Relaxed structures from a DFT study of C on Si's site next to a vacancy of O in SiO2 (P3221)

They can include metastable forms, forms that only their symmetry keeps from distorting, and reference structures, such as a clean host or a free molecule. Many lattices were held, and may come from another functional. Learned potentials proposed many of the starting structures, and made any amorphous part.

A supercell with the defect (1 C, 95 O and 47 Si atoms, charge +1, net moment 1 μB), relaxed in HSE06:
143
Lattice="-12.2981 4.2602 0 -2.4596 -12.7805 0 7.3788 4.2602 10.8321" pbc="T T T"
Si -3.591 -6.327 0.029
Si -11.009 -1.972 0.013
Si -6.067 -2.016 0.001
Si -1.172 -1.984 0.028
Si -8.54 2.252 0.032
O -12.226 -6.067 0.523
O -4.614 -10.264 0.619
O -7.188 -6.05 0.713
O -2.19 -5.975 0.728
O -9.556 -1.733 0.656
O -4.628 -1.722 0.661
O -12.002 2.518 0.652
O -7.096 2.524 0.677
O -9.729 -6.766 0.965
O -4.684 -6.768 1.121
O -7.092 -2.506 1.146
O -4.626 1.779 1.13
O -12.027 -2.486 1.157
O -2.166 -2.454 1.201
O -9.554 1.754 1.176
Si -11.105 -6.52 1.719
Si -3.633 -10.788 1.799
Si -6.115 -6.539 1.813
Si -8.539 -2.255 1.797
Si -3.637 -2.247 1.818
Si -11.013 1.992 1.816
Si -6.069 1.996 1.809
Si -1.165 -6.509 1.851
O -11.649 -7.854 2.39
O -4.154 -3.658 2.395
O -9.075 -3.642 2.417
O 0.758 -3.648 2.447
O -6.583 0.606 2.438
O -1.749 0.612 2.416
O -6.593 -7.929 2.463
O -1.705 -7.897 2.466
O -11.035 -5.319 2.774
O -3.56 -9.67 2.975
O -6.012 -5.419 2.967
O -1.07 -5.425 3.034
O -8.45 -1.156 2.973
O -3.587 -1.167 3.017
O 1.358 -1.158 2.988
O -5.998 3.096 2.986
Si -10.058 -4.257 3.534
Si -7.524 -8.542 3.627
Si -2.63 -8.526 3.631
Si -5.063 -4.272 3.576
Si -0.142 -4.261 3.638
Si -7.511 -0.013 3.605
Si -2.641 -0.008 3.613
Si -10.008 4.247 3.623
O -10.948 -3.107 4.22
O -5.986 -3.122 4.22
O -8.461 -7.399 4.259
O -3.577 -7.411 4.305
O -1.091 -3.127 4.272
O -8.446 1.127 4.253
O -3.565 1.134 4.268
O 1.369 1.111 4.303
O -9.181 -4.954 4.688
O -4.111 -4.874 4.728
O -1.662 -0.604 4.747
O -8.983 3.638 4.707
O -1.674 -9.156 4.765
O 0.822 -4.861 4.785
O -6.582 -0.63 4.774
O -4.14 3.638 4.799
Si -8.577 -6.265 5.398
Si 1.304 -6.267 5.406
Si -3.636 -6.245 5.422
Si -6.062 -2.021 5.389
Si -1.138 -1.976 5.397
Si -8.503 2.257 5.399
Si -3.601 2.259 5.421
Si 1.305 2.261 5.437
O 0.328 -1.744 6.013
O -2.132 2.519 6.023
O -2.182 -6.018 6.068
O -7.143 -5.934 6.063
O -9.54 -1.791 6.076
O -4.62 -1.782 6.068
O -7.054 2.446 6.077
O 2.767 2.515 6.056
O 0.286 -6.771 6.549
O -7.066 -2.556 6.537
O -4.671 -6.641 6.6
O 2.778 -2.46 6.566
O -2.126 -2.433 6.591
O -4.574 1.76 6.609
O 0.313 1.787 6.616
O -7.09 6.008 6.577
Si -1.16 -6.52 7.209
Si -6.13 -6.398 7.23
Si -8.514 -2.321 7.195
Si -3.582 -2.212 7.215
Si 1.308 -2.25 7.186
Si -6.031 2.007 7.24
Si -1.158 2.038 7.213
Si 3.755 1.997 7.223
O 0.806 -3.643 7.82
O 3.223 0.61 7.836
O -1.703 0.661 7.843
O -1.68 -7.893 7.865
O -9.043 -3.684 7.855
O -4.049 -3.594 7.916
O -6.495 0.614 7.939
O -4.163 5.021 7.924
O 3.954 -5.488 8.388
O -1.074 -5.394 8.361
O -6.051 -5.225 8.373
O -3.573 -1.099 8.391
O 1.337 -1.141 8.356
O 3.833 3.1 8.399
O -5.979 3.156 8.365
O -1.125 3.16 8.371
Si 2.308 -8.533 9.026
Si -0.128 -4.254 8.985
Si -4.991 -4.229 9.031
Si -7.423 -0.099 9.024
Si -2.613 0.048 9.012
Si 2.324 -0.045 9.001
Si -5.079 4.307 9.044
Si -0.155 4.268 9.023
O 1.384 -7.37 9.645
O -1.065 -3.103 9.613
O -5.863 -2.908 9.675
O 1.435 1.078 9.728
O -3.561 1.151 9.697
O -6.048 5.396 9.721
O -1.068 5.424 9.683
O 4.013 -3.332 9.871
O 3.302 -0.773 10.053
O -1.663 -0.595 10.145
O -4.175 -4.87 10.24
O 0.799 -4.867 10.153
O -6.354 -0.808 10.158
O 0.777 3.602 10.155
O -4.134 3.664 10.182
O 5.712 3.656 10.194
C -5.673 -1.862 10.392
Si 1.304 -6.25 10.805
Si -1.195 -1.998 10.773
